Relaxed crystal structures

SrCa3O4 (Pm-3m), relaxed in r2SCAN0:
{"group": "Pm-3m", "cell": {"a": 4.883}, "sites": [["Sr", "1a", 0, 0, 0], ["Ca", "3c", 0, 0.5, 0.5], ["O", "1b", 0.5, 0.5, 0.5], ["O", "3d", 0.5, 0, 0]]}

Sr4Ca11ZnO16 (I4/mmm), relaxed in r2SCAN0:
{"group": "I4/mmm", "cell": {"a": 9.701, "c": 9.726}, "sites": [["Sr", "8h", 0.2516, 0.2516, 0], ["Ca", "2a", 0, 0, 0], ["Ca", "4c", 0, 0.5, 0], ["Ca", "16n", 0, 0.247, 0.2526], ["Zn", "2b", 0, 0, 0.5], ["O", "4d", 0, 0.5, 0.25], ["O", "4e", 0, 0, 0.2538], ["O", "8f", 0.25, 0.25, 0.25], ["O", "8i", 0.2509, 0, 0], ["O", "8j", 0.2607, 0.5, 0]]}

Sr4Ca11CrO16 (I4/mmm), relaxed in r2SCAN0:
{"group": "I4/mmm", "cell": {"a": 9.668, "c": 9.84}, "sites": [["Sr", "8h", 0.2517, 0.2517, 0], ["Ca", "2a", 0, 0, 0], ["Ca", "4c", 0, 0.5, 0], ["Ca", "16n", 0, 0.246, 0.2503], ["Cr", "2b", 0, 0, 0.5], ["O", "4d", 0, 0.5, 0.25], ["O", "4e", 0, 0, 0.2341], ["O", "8f", 0.25, 0.25, 0.25], ["O", "8i", 0.2563, 0, 0], ["O", "8j", 0.2711, 0.5, 0]]}

Sr4Ca11VO16 (I4/mmm), relaxed in r2SCAN0:
{"group": "I4/mmm", "cell": {"a": 9.706, "c": 9.713}, "sites": [["Sr", "8h", 0.2514, 0.2514, 0], ["Ca", "2a", 0, 0, 0], ["Ca", "4c", 0, 0.5, 0], ["Ca", "16n", 0, 0.2474, 0.2528], ["V", "2b", 0, 0, 0.5], ["O", "4d", 0, 0.5, 0.25], ["O", "4e", 0, 0, 0.258], ["O", "8f", 0.25, 0.25, 0.25], ["O", "8i", 0.2499, 0, 0], ["O", "8j", 0.2595, 0.5, 0]]}

Sr4Ca11AgO16 (I4/mmm), relaxed in r2SCAN:
{"group": "I4/mmm", "cell": {"a": 9.821, "c": 9.729}, "sites": [["Ag", "2a", 0, 0, 0], ["Sr", "8h", 0.2485, 0.2485, 0], ["Ca", "2b", 0, 0, 0.5], ["Ca", "4c", 0, 0.5, 0], ["Ca", "16n", 0, 0.2506, 0.2475], ["O", "4d", 0, 0.5, 0.25], ["O", "4e", 0, 0, 0.2403], ["O", "8f", 0.25, 0.25, 0.25], ["O", "8i", 0.2629, 0, 0], ["O", "8j", 0.2547, 0.5, 0]]}

Sr4Ca11VO16 (I4/mmm), relaxed in r2SCAN:
{"group": "I4/mmm", "cell": {"a": 9.738, "c": 9.745}, "sites": [["Sr", "8h", 0.2514, 0.2514, 0], ["Ca", "2a", 0, 0, 0], ["Ca", "4c", 0, 0.5, 0], ["Ca", "16n", 0, 0.2472, 0.253], ["V", "2b", 0, 0, 0.5], ["O", "4d", 0, 0.5, 0.25], ["O", "4e", 0, 0, 0.2583], ["O", "8f", 0.25, 0.25, 0.25], ["O", "8i", 0.2499, 0, 0], ["O", "8j", 0.2602, 0.5, 0]]}

Sr4Ca11CdO16 (I4/mmm), relaxed in r2SCAN0:
{"group": "I4/mmm", "cell": {"a": 9.749, "c": 9.756}, "sites": [["Sr", "8h", 0.2508, 0.2508, 0], ["Ca", "2a", 0, 0, 0], ["Ca", "4c", 0, 0.5, 0], ["Ca", "16n", 0, 0.2491, 0.2508], ["Cd", "2b", 0, 0, 0.5], ["O", "4d", 0, 0.5, 0.25], ["O", "4e", 0, 0, 0.2498], ["O", "8f", 0.25, 0.25, 0.25], ["O", "8i", 0.2498, 0, 0], ["O", "8j", 0.2492, 0.5, 0]]}

Sr4Ca11CuO16 (I4/mmm), relaxed in r2SCAN0:
{"group": "I4/mmm", "cell": {"a": 9.652, "c": 9.834}, "sites": [["Sr", "8h", 0.2523, 0.2523, 0], ["Ca", "2a", 0, 0, 0], ["Ca", "4c", 0, 0.5, 0], ["Ca", "16n", 0, 0.245, 0.2508], ["Cu", "2b", 0, 0, 0.5], ["O", "4d", 0, 0.5, 0.25], ["O", "4e", 0, 0, 0.2334], ["O", "8f", 0.25, 0.25, 0.25], ["O", "8i", 0.257, 0, 0], ["O", "8j", 0.2751, 0.5, 0]]}

Sr4Ca11TiO16 (I4/mmm), relaxed in r2SCAN0:
{"group": "I4/mmm", "cell": {"a": 9.725, "c": 9.711}, "sites": [["Sr", "8h", 0.2515, 0.2515, 0], ["Ca", "2a", 0, 0, 0], ["Ca", "4c", 0, 0.5, 0], ["Ca", "16n", 0, 0.2484, 0.2523], ["Ti", "2b", 0, 0, 0.5], ["O", "4d", 0, 0.5, 0.25], ["O", "4e", 0, 0, 0.2609], ["O", "8f", 0.25, 0.25, 0.25], ["O", "8i", 0.2488, 0, 0], ["O", "8j", 0.2554, 0.5, 0]]}

Sr4Ca11MgO16 (I4/mmm), relaxed in r2SCAN0:
{"group": "I4/mmm", "cell": {"a": 9.708, "c": 9.72}, "sites": [["Sr", "8h", 0.2514, 0.2514, 0], ["Ca", "2a", 0, 0, 0], ["Ca", "4c", 0, 0.5, 0], ["Ca", "16n", 0, 0.2473, 0.2526], ["Mg", "2b", 0, 0, 0.5], ["O", "4d", 0, 0.5, 0.25], ["O", "4e", 0, 0, 0.2575], ["O", "8f", 0.25, 0.25, 0.25], ["O", "8i", 0.2504, 0, 0], ["O", "8j", 0.2618, 0.5, 0]]}

BaSr4Ca11O16 (I4/mmm), relaxed in r2SCAN0:
{"group": "I4/mmm", "cell": {"a": 9.866, "c": 9.867}, "sites": [["Ba", "2a", 0, 0, 0], ["Sr", "8h", 0.2515, 0.2515, 0], ["Ca", "2b", 0, 0, 0.5], ["Ca", "4c", 0, 0.5, 0], ["Ca", "16n", 0, 0.2536, 0.2543], ["O", "4d", 0, 0.5, 0.25], ["O", "4e", 0, 0, 0.264], ["O", "8f", 0.25, 0.25, 0.25], ["O", "8i", 0.265, 0, 0], ["O", "8j", 0.2497, 0.5, 0]]}
